Relaxed structures: Imma NiFe2O4(011) [spinel (111)] on P63/mmc MoSe2(0001)

2 cells of NiFe2O4(011) on 6 of MoSe2(0001), with [1-11] along [1-100]; the film is strained by −1.8% and −2.2% in the plane and +1.3% along its normal. The learned potential PET-MAD placed the film on the substrate, for up to three pairs of terminations. DFT then relaxed up to 6 Å on each side of the interface, with the rest of the substrate held and the rest of the film rigid, and the same atoms of each slab alone.

The strained slab of Imma NiFe2O4(011) [spinel (111)] alone (40 Fe, 20 Ni and 80 O atoms), relaxed in r2SCAN+rVV10:
140
Lattice="0 5.733 0 -9.9299 0 0 0 0 38.4" pbc="T T F"
O -0.044 0.479 7.278
O -1.805 2.395 7.277
O -4.858 2.512 7.326
O -3.223 5.326 7.284
Fe -3.255 3.498 7.632
Ni -9.855 2.353 7.802
O -8.151 3.334 8.11
Ni -4.662 0.681 8.18
Fe -1.85 0.664 8.21
Fe -9.072 5.01 8.259
Fe -6.232 3.223 8.448
O -5.639 4.833 9.247
O -0.685 1.812 9.55
O -0.529 4.562 9.495
O -8.214 0.266 9.629
O -3.265 0.606 9.577
O -5.787 1.822 9.612
O -3.221 3.361 9.561
Fe -1.552 3.246 10.533
Fe -6.503 0.315 10.586
Ni -4.032 4.803 10.648
Ni -9.062 1.763 10.696
Fe -4.089 1.929 10.71
Fe -9.149 4.791 10.95
O -4.922 0.448 11.832
O -7.416 1.727 11.81
O -9.843 3.248 11.831
O -2.4 4.625 11.832
O -7.399 4.713 11.832
O -2.448 1.948 11.86
O -4.813 3.338 11.862
O -9.831 0.457 11.989
Fe -1.677 0.422 12.539
Fe -6.533 3.209 12.516
Ni -8.18 0.421 13.125
Ni -3.214 3.288 13.125
Fe -4.939 0.434 13.717
Fe -9.904 3.301 13.717
O -6.639 0.419 14.389
O -1.512 0.399 14.406
O -8.954 1.817 14.373
O -4.087 1.938 14.37
O -6.477 3.265 14.406
O -1.674 3.285 14.389
O -3.989 4.684 14.373
O -9.052 4.805 14.37
Fe -9.827 0.408 15.545
Fe -7.345 1.842 15.545
Ni -2.38 1.842 15.546
Fe -4.862 3.275 15.545
Ni -7.345 4.708 15.546
Fe -2.38 4.709 15.545
O -8.213 0.418 16.684
O -3.086 0.397 16.702
O -0.673 1.745 16.72
O -5.737 1.865 16.718
O -8.05 3.264 16.702
O -3.248 3.284 16.684
O -5.638 4.611 16.72
O -0.771 4.732 16.718
Fe -4.785 0.382 17.373
Fe -9.75 3.248 17.373
Ni -1.545 0.396 17.966
Ni -6.51 3.262 17.966
Fe -8.234 0.409 18.558
Fe -3.269 3.276 18.558
O -4.808 0.374 19.247
O -0.004 0.394 19.23
O -2.319 1.792 19.214
O -7.382 1.913 19.211
O -9.773 3.24 19.247
O -4.969 3.26 19.23
O -7.284 4.659 19.214
O -2.417 4.779 19.211
Fe -3.193 0.383 20.386
Ni -5.675 1.817 20.387
Fe -0.711 1.817 20.386
Fe -8.158 3.249 20.386
Fe -5.676 4.683 20.386
Ni -0.71 4.683 20.387
O -6.381 0.372 21.543
O -1.578 0.392 21.525
O -1.416 3.239 21.543
O -6.543 3.259 21.525
O -3.969 1.719 21.561
O -9.032 1.84 21.559
O -8.934 4.586 21.561
O -4.067 4.706 21.559
Fe -8.08 0.357 22.214
Fe -3.115 3.223 22.214
Ni -4.84 0.37 22.807
Ni -9.805 3.237 22.807
Fe -1.6 0.384 23.399
Fe -6.565 3.25 23.399
O -8.103 0.348 24.088
O -3.3 0.368 24.071
O -5.614 1.767 24.055
O -0.747 1.887 24.052
O -8.264 3.235 24.071
O -3.138 3.215 24.088
O -0.649 4.633 24.055
O -5.712 4.754 24.052
Fe -6.488 0.357 25.227
Ni -8.971 1.791 25.228
Fe -4.006 1.791 25.227
Fe -1.523 3.224 25.227
Fe -8.971 4.658 25.227
Ni -4.006 4.658 25.228
O -9.687 0.309 26.372
O -4.856 0.386 26.363
O -7.323 1.671 26.377
O -2.396 1.855 26.353
O -4.721 3.175 26.372
O -9.82 3.253 26.363
O -2.358 4.537 26.377
O -7.361 4.722 26.354
Fe -1.501 0.324 26.94
Fe -6.465 3.191 26.94
Ni -8.142 0.351 27.694
Ni -3.176 3.217 27.693
Fe -4.874 0.413 28.241
Fe -9.838 3.279 28.241
O -1.533 0.385 28.757
O -6.495 3.253 28.756
O -6.536 0.398 29.014
O -8.979 1.804 28.972
O -4.024 1.845 29.001
O -1.571 3.264 29.013
O -8.989 4.711 29.002
O -4.014 4.671 28.968
Fe -9.835 0.352 30.063
Fe -7.32 1.801 30.084
Fe -4.871 3.22 30.058
Fe -2.355 4.67 30.078
Ni -2.356 1.775 30.151
Ni -7.321 4.639 30.151
O -1.452 0.202 31.131
O -8.238 0.477 31.055
O -6.416 3.067 31.132
O -3.274 3.347 31.051
